Relaxed surfaces of Hf6Ga2Pb3C3 (R-3m)

Miller indices refer to the conventional cell with roughly a = 3.3 Å, c = 84.0 Å. A slab's termination, or an adsorbate's site, needn't be the most stable one. Unless it was free, the lattice is the bulk crystal's, which may come from another functional.

A (0001) slab (3 C, 2 Ga, 6 Hf and 3 Pb atoms), relaxed in r2SCAN with the first 9 atoms held:
14
Lattice="3.3159 0 0 -1.6579 2.8716 0 0 0 39.707" pbc="T T F"
Hf 0 0 12.542
Ga 0 1.914 14.759
Hf 0 0 16.978
C 1.658 0.957 18.215
Hf 0 1.914 19.452
Ga 0 0 21.67
Hf 0 1.914 23.888
C 1.658 0.957 25.132
Hf 0 0 26.345
Pb 0 0 7.392
Hf 0 1.914 10.075
C 1.658 0.957 11.305
Pb 0 1.914 28.865
Pb 0 1.914 31.972

A (10-11) slab (12 C, 8 Ga, 24 Hf and 12 Pb atoms), relaxed in r2SCAN with the first 21 atoms held:
56
Lattice="3.3159 0 0 -1.6579 28.0003 0 0 0 27.6727" pbc="T T F"
Ga 0 10.661 11.563
Hf 0 5.989 11.723
C 1.658 21.06 12.165
C 1.658 14.147 12.401
C 1.658 7.235 12.638
Hf 0 22.306 13.08
Ga 0 17.634 13.24
Hf 0 12.944 13.4
Hf 0 8.51 13.552
Pb 0 3.471 13.724
Pb 0 0.196 13.836
Pb 1.658 24.922 13.948
Hf 1.658 19.883 14.121
Hf 1.658 15.449 14.272
Ga 1.658 10.759 14.433
Hf 1.658 6.087 14.593
C 0 21.158 15.035
C 0 14.246 15.271
C 0 7.333 15.508
Hf 1.658 22.404 15.95
Ga 1.658 17.732 16.11
Pb 0 0.5 7.658
Pb 0 3.592 7.82
Ga 0 17.429 8.015
Hf 1.658 19.682 8.54
Hf 1.658 15.214 8.7
Hf 1.658 5.966 8.997
C 0 20.978 9.288
C 0 13.989 9.542
C 0 7.214 9.729
Hf 1.658 22.187 10.249
Ga 1.658 17.524 10.412
Pb 1.658 0.013 10.611
Hf 1.658 12.833 10.602
Pb 1.658 3.375 10.748
Hf 1.658 8.434 10.749
Pb 0 24.79 10.873
Hf 0 19.759 11.288
Hf 0 15.368 11.431
Hf 1.658 13.025 16.242
Hf 1.658 8.632 16.386
Pb 1.658 0.385 16.738
Pb 1.658 3.602 16.833
Hf 0 19.933 16.895
Hf 0 15.563 17.069
Pb 0 24.992 17.174
Ga 0 10.867 17.262
Hf 0 6.201 17.425
C 1.658 21.141 17.906
C 1.658 14.403 18.13
C 1.658 7.416 18.386
Hf 0 22.335 18.735
Hf 0 13.18 18.972
Hf 0 8.708 19.134
Ga 1.658 10.964 19.661
Pb 1.658 24.644 20.2

A (10-17) slab (12 C, 8 Ga, 24 Hf and 12 Pb atoms), relaxed in r2SCAN with the first 27 atoms held:
56
Lattice="3.3159 0 0 -1.6579 28.775 0 0 0 28.7109" pbc="T T F"
Hf 0 15.702 11.74
C 0 7.327 11.777
Hf 0 22.852 11.997
Pb 1.658 25.588 12.326
Hf 1.658 8.759 12.418
Ga 0 11.138 12.833
C 1.658 14.722 12.959
Ga 0 18.305 13.085
Hf 1.658 20.685 13.5
Pb 1.658 3.856 13.592
Hf 0 6.592 13.921
C 0 22.117 14.141
Hf 0 13.742 14.178
Pb 1.658 0.669 14.355
Hf 1.658 16.37 14.533
C 1.658 7.995 14.57
Hf 1.658 23.52 14.789
Pb 0 26.257 15.119
Hf 0 9.427 15.211
Ga 1.658 11.807 15.626
C 0 15.39 15.752
Ga 1.658 18.974 15.878
Hf 0 21.354 16.293
Pb 0 4.524 16.385
Hf 1.658 7.261 16.714
C 1.658 22.786 16.934
Hf 1.658 14.411 16.971
Ga 0 17.061 8.005
Hf 1.658 19.386 8.078
C 0 20.79 8.564
Hf 1.658 15.015 9.111
Hf 1.658 22.183 9.28
Pb 0 24.939 9.39
C 0 13.979 10.175
Ga 1.658 17.629 10.333
Pb 0 3.308 10.668
Hf 0 19.992 10.758
Hf 1.658 5.941 11.287
Pb 0 0.078 11.423
C 1.658 21.441 11.375
Hf 1.658 13.065 11.455
C 0 8.661 17.344
Hf 0 17.048 17.257
Hf 0 24.174 17.422
Pb 0 1.164 17.489
Hf 1.658 10.11 17.958
Pb 1.658 26.76 18.138
Ga 0 12.48 18.371
C 1.658 16.135 18.534
Pb 1.658 5.311 19.418
Hf 0 7.942 19.462
Hf 0 15.094 19.599
Pb 1.658 2.331 20.133
C 1.658 9.318 20.164
Hf 0 10.736 20.632
Ga 1.658 13.056 20.71

A (10-14) slab (12 C, 8 Ga, 24 Hf and 12 Pb atoms), relaxed in r2SCAN with the first 28 atoms held:
56
Lattice="3.3159 0 0 0 28.2447 0 0 0 28.2657" pbc="T T F"
Hf 1.658 8.631 11.583
Hf 0 15.607 11.594
C 1.658 21.364 11.773
Ga 0 10.958 12.23
Pb 1.658 3.636 12.266
Hf 0 22.697 12.557
Pb 1.658 0.389 12.71
C 1.658 14.512 12.71
Hf 0 6.327 12.864
Ga 0 18.065 13.19
Pb 1.658 25.387 13.155
C 1.658 7.659 13.648
Hf 0 13.416 13.826
Hf 1.658 20.392 13.838
Hf 0 9.021 14.428
Hf 1.658 15.997 14.439
C 0 21.754 14.618
Pb 0 4.025 15.111
Ga 1.658 11.348 15.075
Hf 1.658 23.086 15.402
Pb 0 0.779 15.555
C 0 14.901 15.555
Hf 1.658 6.716 15.709
Ga 1.658 18.454 16.035
Pb 0 25.776 16
C 0 8.048 16.493
Hf 1.658 13.805 16.671
Hf 0 20.781 16.683
Ga 0 17.324 8.006
Hf 1.658 19.627 8.309
Hf 1.658 15.186 8.909
C 0 20.986 8.924
Pb 0 3.398 9.278
Pb 0 0.127 9.753
Hf 1.658 22.3 9.755
C 0 14.048 9.868
Pb 0 24.976 10.105
Hf 1.658 5.957 10.167
Ga 1.658 17.665 10.384
C 0 7.301 10.738
Hf 1.658 13.013 11.05
Hf 0 19.982 11.034
Hf 1.658 9.431 17.232
Hf 0 16.4 17.216
C 1.658 22.112 17.528
Ga 0 11.748 17.881
Hf 0 23.456 18.098
Pb 1.658 4.436 18.161
C 1.658 15.365 18.398
Pb 1.658 1.041 18.513
Hf 0 7.112 18.511
Pb 1.658 26.015 18.988
C 1.658 8.426 19.342
Hf 0 14.227 19.357
Hf 0 9.785 19.957
Ga 1.658 12.088 20.26

A (2 0 -2 11) slab (24 C, 16 Ga, 48 Hf and 24 Pb atoms), relaxed in r2SCAN with the first 63 atoms held:
112
Lattice="3.3159 0 0 -1.6579 56.9498 0 0 0 29.918" pbc="T T F"
Ga 0 46.418 11.733
Hf 1.658 8.706 12.01
Hf 0 34.678 11.994
Pb 1.658 28.74 12.137
Hf 0 22.803 12.28
Hf 1.658 48.774 12.264
Ga 0 11.063 12.541
Hf 0 41.807 12.601
Pb 1.658 25.52 12.743
C 1.658 36.048 12.71
C 1.658 14.636 12.842
Pb 1.658 3.751 12.942
C 0 50.173 12.975
Ga 0 18.209 13.144
Hf 1.658 44.414 13.084
Hf 0 6.468 13.405
Hf 0 37.447 13.421
Pb 1.658 0.531 13.548
Hf 1.658 20.565 13.675
Hf 1.658 51.543 13.691
Hf 0 13.597 14.012
Ga 1.658 39.803 13.952
C 1.658 7.838 14.121
Pb 0 54.26 14.154
C 0 43.376 14.253
C 0 21.964 14.386
Pb 0 32.492 14.353
Hf 1.658 16.205 14.495
Ga 1.658 46.949 14.555
Hf 0 9.237 14.832
Hf 1.658 35.209 14.816
Pb 0 29.271 14.959
Hf 1.658 23.334 15.102
Hf 0 49.305 15.086
Ga 1.658 11.594 15.363
Hf 1.658 42.337 15.423
C 0 36.579 15.532
Pb 0 26.051 15.565
C 0 15.167 15.665
Pb 0 4.282 15.764
C 1.658 50.704 15.797
Hf 0 44.945 15.906
Ga 1.658 18.739 15.966
Hf 1.658 6.999 16.227
Hf 1.658 37.978 16.243
Pb 0 1.062 16.37
Hf 0 21.096 16.497
Hf 0 52.074 16.513
Hf 1.658 14.128 16.834
Ga 0 40.334 16.774
C 0 8.369 16.943
Pb 1.658 54.791 16.976
C 1.658 43.907 17.076
C 1.658 22.495 17.208
Pb 1.658 33.023 17.175
Hf 0 16.736 17.317
Ga 0 47.48 17.377
Hf 0 35.74 17.638
Hf 1.658 9.768 17.654
Pb 1.658 29.802 17.781
Hf 0 23.865 17.924
Hf 1.658 49.836 17.908
Ga 0 12.125 18.185
Ga 0 17.216 7.997
Hf 1.658 19.527 8.193
C 0 20.916 8.735
Hf 1.658 15.139 9.023
Pb 0 27.924 9.34
Ga 1.658 45.984 9.38
Hf 1.658 22.256 9.502
Hf 0 48.3 9.574
Pb 0 24.875 9.677
Pb 0 3.366 9.966
C 0 14.051 10.039
C 1.658 49.688 10.126
Ga 1.658 17.679 10.369
Hf 0 43.897 10.394
Pb 0 0.124 10.606
Hf 1.658 5.965 10.731
Hf 0 20.021 10.903
Hf 0 51.032 10.909
Pb 1.658 53.714 11.134
C 0 7.336 11.232
Hf 1.658 13.068 11.259
Pb 1.658 32.056 11.359
C 1.658 42.793 11.401
C 1.658 21.437 11.581
Hf 0 15.699 11.699
Hf 0 42.844 18.219
C 1.658 37.116 18.328
C 1.658 15.748 18.516
Pb 1.658 26.493 18.531
Hf 1.658 45.473 18.659
C 0 51.207 18.686
Pb 1.658 4.828 18.784
Hf 0 7.51 19.008
Hf 0 38.53 19.011
Hf 1.658 52.578 19.187
Pb 1.658 1.469 19.312
Hf 0 14.645 19.524
Ga 1.658 40.864 19.556
C 1.658 8.854 19.792
C 0 44.489 19.882
Pb 0 55.177 19.951
Pb 0 33.518 20.131
Hf 0 10.242 20.344
Hf 1.658 36.267 20.381
Ga 1.658 12.557 20.538
Hf 1.658 43.404 20.896
C 0 37.623 21.165
Hf 1.658 38.999 21.723
Ga 0 41.316 21.915

A (01-12) slab (12 C, 8 Ga, 24 Hf and 12 Pb atoms), relaxed in r2SCAN with the first 27 atoms held:
56
Lattice="3.3159 0 0 0 28.0494 0 0 0 29.101" pbc="T T F"
Ga 0 10.251 11.815
Hf 0 14.932 12.136
Hf 0 19.358 12.438
C 1.658 6.732 12.534
Pb 0 24.388 12.783
C 1.658 13.633 13.006
Pb 0 27.657 13.006
Pb 0 2.877 13.23
C 1.658 20.533 13.478
Hf 0 7.907 13.574
Hf 0 12.333 13.877
Ga 0 17.015 14.197
Hf 1.658 5.391 14.361
Hf 0 21.679 14.516
Ga 1.658 10.055 14.68
Hf 1.658 14.736 15.001
Hf 1.658 19.162 15.303
C 0 6.536 15.399
Pb 1.658 24.192 15.647
C 0 13.437 15.871
Pb 1.658 27.461 15.871
Pb 1.658 2.681 16.095
C 0 20.337 16.343
Hf 1.658 7.711 16.439
Hf 1.658 12.137 16.742
Ga 1.658 16.819 17.062
Hf 0 5.195 17.226
Pb 0 3.85 7.002
Hf 1.658 5.935 8.753
Ga 0 17.363 8.995
Hf 1.658 15.068 9.423
C 0 7.046 9.69
Hf 1.658 19.576 9.724
Pb 1.658 3.092 9.992
C 0 13.759 10.128
C 0 20.792 10.599
Hf 1.658 8.142 10.813
Hf 1.658 12.5 11.076
Ga 1.658 17.206 11.364
Hf 0 5.577 11.497
Hf 1.658 21.883 11.702
Hf 1.658 21.496 17.366
Ga 0 9.87 17.51
Hf 0 14.571 17.801
Hf 0 18.937 18.081
C 1.658 6.287 18.3
C 1.658 13.317 18.747
Pb 0 23.883 18.703
Hf 0 7.524 19.163
C 1.658 20.037 19.213
Pb 0 26.908 19.297
Hf 0 12.006 19.454
Ga 1.658 9.722 19.888
Hf 0 21.152 20.122
Pb 1.658 23.233 21.671
Pb 1.658 26.25 22.189

A (1 0 -1 10) slab (12 C, 8 Ga, 24 Hf and 12 Pb atoms), relaxed in r2SCAN with the first 30 atoms held:
56
Lattice="3.3159 0 0 0 29.5758 0 0 0 29.0107" pbc="T T F"
Hf 1.658 12.998 11.736
Hf 0 15.648 11.841
Pb 0 3.101 12.086
Hf 1.658 5.856 12.155
C 0 7.314 12.668
Ga 0 18.367 12.934
Pb 0 0 13.147
C 1.658 14.788 13.147
Hf 1.658 20.775 13.122
Hf 1.658 8.8 13.172
Ga 0 11.209 13.359
C 0 22.262 13.625
Hf 1.658 23.72 14.138
Pb 0 26.475 14.207
Hf 0 13.927 14.453
Hf 1.658 16.578 14.558
Pb 1.658 4.03 14.803
Hf 0 6.785 14.872
C 1.658 8.244 15.385
Ga 1.658 19.297 15.651
Hf 0 21.705 15.839
Pb 1.658 0.929 15.864
Hf 0 9.73 15.889
C 0 15.717 15.864
Ga 1.658 12.138 16.077
C 1.658 23.191 16.342
Hf 0 24.649 16.855
Pb 1.658 27.405 16.924
Hf 1.658 14.857 17.17
Hf 0 17.507 17.275
Hf 1.658 18.964 7.845
Ga 0 16.656 7.966
C 0 20.401 8.21
Pb 0 24.557 8.576
Hf 1.658 21.858 8.778
Hf 1.658 14.747 9.257
Ga 1.658 17.436 10.252
C 0 13.8 10.409
Hf 0 19.828 10.469
C 1.658 21.324 10.934
Pb 1.658 25.635 11.236
Hf 0 22.794 11.428
Hf 1.658 7.726 17.587
Pb 0 5.083 17.726
C 0 9.183 18.088
Hf 1.658 10.68 18.542
C 1.658 16.711 18.597
Pb 0 2.181 18.742
Ga 0 13.076 18.753
Hf 0 15.763 19.755
Hf 0 8.699 20.27
Pb 1.658 6.159 20.618
C 1.658 10.141 20.818
Ga 1.658 13.881 21.062
Hf 0 11.587 21.168
Pb 1.658 3.245 21.451

A (11-20) slab (21 C, 14 Ga, 42 Hf and 21 Pb atoms), relaxed in r2SCAN:
98
Lattice="5.7432 0 0 1.9144 27.984 0 0 0 24.9476" pbc="T T F"
Pb 5.795 3.354 7.312
Pb 1.863 24.63 7.312
Pb 0 0 7.408
Hf 2.021 5.972 7.526
Hf 5.636 22.012 7.526
Hf 5.621 8.236 7.606
Hf 5.618 12.833 7.606
Hf 2.04 15.151 7.606
Hf 2.036 19.747 7.606
C 3.819 7.092 7.689
C 3.829 13.992 7.708
C 3.838 20.892 7.689
Ga 1.343 10.522 8.298
Ga 6.315 17.462 8.298
Pb 2.872 0 8.942
Pb 2.882 3.295 8.853
Pb 4.776 24.689 8.853
C 0.949 7.019 9.125
C 0.957 13.992 9.134
C 6.708 20.965 9.125
Hf 4.762 5.801 9.181
Hf 2.869 8.337 9.222
Ga 4.669 10.523 9.159
Hf 2.87 12.719 9.221
Hf 4.788 15.265 9.221
Ga 2.988 17.461 9.159
Hf 4.789 19.647 9.222
Hf 2.896 22.183 9.181
Pb 0 0 10.716
Pb 5.784 3.23 10.682
Pb 1.873 24.753 10.682
Hf 1.921 5.821 10.816
C 3.836 7.031 10.84
Hf 5.756 8.293 10.83
Hf 5.754 12.737 10.832
C 3.829 13.992 10.843
Hf 1.903 15.247 10.832
Hf 1.902 19.691 10.83
C 3.822 20.953 10.84
Hf 5.737 22.163 10.816
Ga 1.898 10.52 10.998
Ga 5.76 17.464 10.998
Pb 2.872 0 12.474
Pb 2.892 3.256 12.474
Hf 4.808 5.802 12.474
C 0.97 7.025 12.474
Hf 2.893 8.271 12.474
Ga 4.887 10.512 12.474
Hf 2.88 12.762 12.474
C 0.957 13.992 12.474
Hf 4.778 15.222 12.474
Ga 2.771 17.472 12.474
Hf 4.765 19.713 12.474
C 6.688 20.959 12.474
Hf 2.85 22.182 12.474
Pb 4.766 24.728 12.474
Ga 1.898 10.52 13.949
Ga 5.76 17.464 13.949
Hf 1.921 5.821 14.132
C 3.836 7.031 14.108
Hf 5.756 8.293 14.117
Hf 5.754 12.737 14.116
C 3.829 13.992 14.105
Hf 1.903 15.247 14.116
Hf 1.902 19.691 14.117
C 3.822 20.953 14.108
Hf 5.737 22.163 14.132
Pb 0 0 14.231
Pb 5.784 3.23 14.265
Pb 1.873 24.753 14.265
Hf 2.869 8.337 15.726
Hf 2.87 12.719 15.727
Hf 4.788 15.265 15.727
Hf 4.789 19.647 15.726
Hf 4.762 5.801 15.766
C 0.949 7.019 15.823
Ga 4.669 10.523 15.789
C 0.957 13.992 15.813
Ga 2.988 17.461 15.789
C 6.708 20.965 15.823
Hf 2.896 22.183 15.766
Pb 2.872 0 16.006
Pb 2.882 3.295 16.095
Pb 4.776 24.689 16.095
Ga 1.343 10.522 16.65
Ga 6.315 17.462 16.65
C 3.829 13.992 17.24
C 3.819 7.092 17.259
Hf 5.621 8.236 17.342
Hf 5.618 12.833 17.342
Hf 2.04 15.151 17.342
Hf 2.036 19.747 17.342
C 3.838 20.892 17.259
Hf 2.021 5.972 17.421
Hf 5.636 22.012 17.421
Pb 0 0 17.54
Pb 5.795 3.354 17.636
Pb 1.863 24.63 17.636

A (11-23) slab (21 C, 14 Ga, 42 Hf and 21 Pb atoms), relaxed in r2SCAN with the first 37 atoms held:
98
Lattice="5.7432 0 0 -0.9572 28.033 0 0 0 26.3914" pbc="T T F"
Hf 0 8.108 11.108
Ga 1.914 10.322 11.239
Hf 0 12.537 11.371
C 3.829 13.771 11.444
Hf 1.914 15.006 11.517
Ga 0 17.221 11.648
Hf 1.914 19.435 11.779
C 3.829 20.676 11.853
Hf 0 21.888 11.925
Pb 1.914 24.468 12.077
Pb 1.914 27.739 12.271
Pb 2.872 2.977 12.465
Hf 4.786 5.557 12.618
C 0.957 6.769 12.69
Hf 2.872 8.01 12.763
Ga 4.786 10.224 12.894
Hf 2.872 12.439 13.026
C 0.957 13.673 13.099
Hf 4.786 14.908 13.172
Ga 2.872 17.123 13.303
Hf 4.786 19.337 13.434
C 0.957 20.578 13.508
Hf 2.872 21.789 13.58
Pb 4.786 24.37 13.733
Pb 4.786 27.641 13.926
Pb 0 2.879 14.12
Hf 1.914 5.459 14.273
C 3.829 6.671 14.345
Hf 0 7.912 14.418
Ga 1.914 10.126 14.549
Hf 0 12.341 14.681
C 3.829 13.575 14.754
Hf 1.914 14.81 14.827
Ga 0 17.025 14.958
Hf 1.914 19.239 15.089
C 3.829 20.48 15.163
Hf 0 21.691 15.235
Pb 0.043 3.321 7.337
Hf 2.008 5.966 7.692
C 3.822 7.071 7.9
Hf -0.126 8.231 7.891
Hf -0.121 12.817 8.135
C 3.828 13.958 8.307
Hf 2.035 15.114 8.272
Ga 1.384 10.476 8.586
Hf 2.034 19.706 8.56
Hf -0.106 21.979 8.633
C 3.831 20.865 8.709
Pb 1.863 24.62 8.681
Pb 2.87 3.259 8.841
Pb 1.903 27.831 8.919
Ga 0.532 17.385 8.995
Hf 4.755 5.713 9.326
C 0.942 6.941 9.342
Hf 2.869 8.239 9.489
Ga 4.715 10.422 9.575
Hf 2.874 12.602 9.74
C 0.957 13.872 9.745
Hf 4.783 15.137 9.891
Ga 2.944 17.323 9.978
Hf 4.785 19.503 10.145
C 0.968 20.817 10.157
Pb 4.797 24.522 10.193
Hf 2.896 22.035 10.299
Pb 4.773 27.859 10.429
Pb 0.025 3.038 10.657
Hf 1.912 5.648 10.963
C 3.819 6.861 11.055
Pb 1.878 24.298 15.524
Pb 1.937 27.51 15.752
Hf 4.762 5.311 15.9
Pb 2.855 2.818 16.02
C 0.946 6.529 16.041
Hf 2.871 7.844 16.052
Ga 4.714 10.024 16.221
Hf 2.874 12.209 16.306
C 0.957 13.473 16.453
Hf 4.783 14.746 16.457
Ga 2.944 16.926 16.623
Hf 4.786 19.111 16.72
C 0.97 20.417 16.867
Hf 2.902 21.641 16.873
Ga 1.382 9.958 17.204
Pb 4.762 24.143 17.305
C 3.827 6.484 17.488
Pb -0.94 27.63 17.506
Pb 0.052 2.775 17.563
Hf 2.022 5.371 17.572
Hf -0.119 7.639 17.639
Ga 0.532 16.868 17.607
Hf -0.12 12.233 17.924
C 3.828 13.387 17.89
Hf 2.036 14.532 18.061
Hf 2.035 19.116 18.307
C 3.828 20.285 18.311
Hf -0.115 21.405 18.501
Pb 1.818 23.941 18.85
Pb 1.959 27.029 19.001
